Relaxed crystal structures

Y3HgSe2 (Immm), relaxed in r2SCAN:
{"group": "Immm", "cell": {"a": 4.016, "b": 5.911, "c": 12.828}, "sites": [["Y", "2a", 0, 0, 0], ["Y", "4i", 0, 0, 0.3287], ["Hg", "2d", 0.5, 0, 0.5], ["Se", "4j", 0.5, 0, 0.1665]]}

La3AsS2 (Immm), relaxed in r2SCAN:
{"group": "Immm", "cell": {"a": 4.249, "b": 6.006, "c": 12.713}, "sites": [["La", "2a", 0, 0, 0], ["La", "4i", 0, 0, 0.332], ["As", "2d", 0.5, 0, 0.5], ["S", "4j", 0.5, 0, 0.1657]]}

La3As2S (Immm), relaxed in r2SCAN:
{"group": "Immm", "cell": {"a": 4.324, "b": 6.102, "c": 12.934}, "sites": [["La", "2a", 0, 0, 0], ["La", "4i", 0, 0, 0.3336], ["S", "2d", 0.5, 0, 0.5], ["As", "4j", 0.5, 0, 0.1669]]}
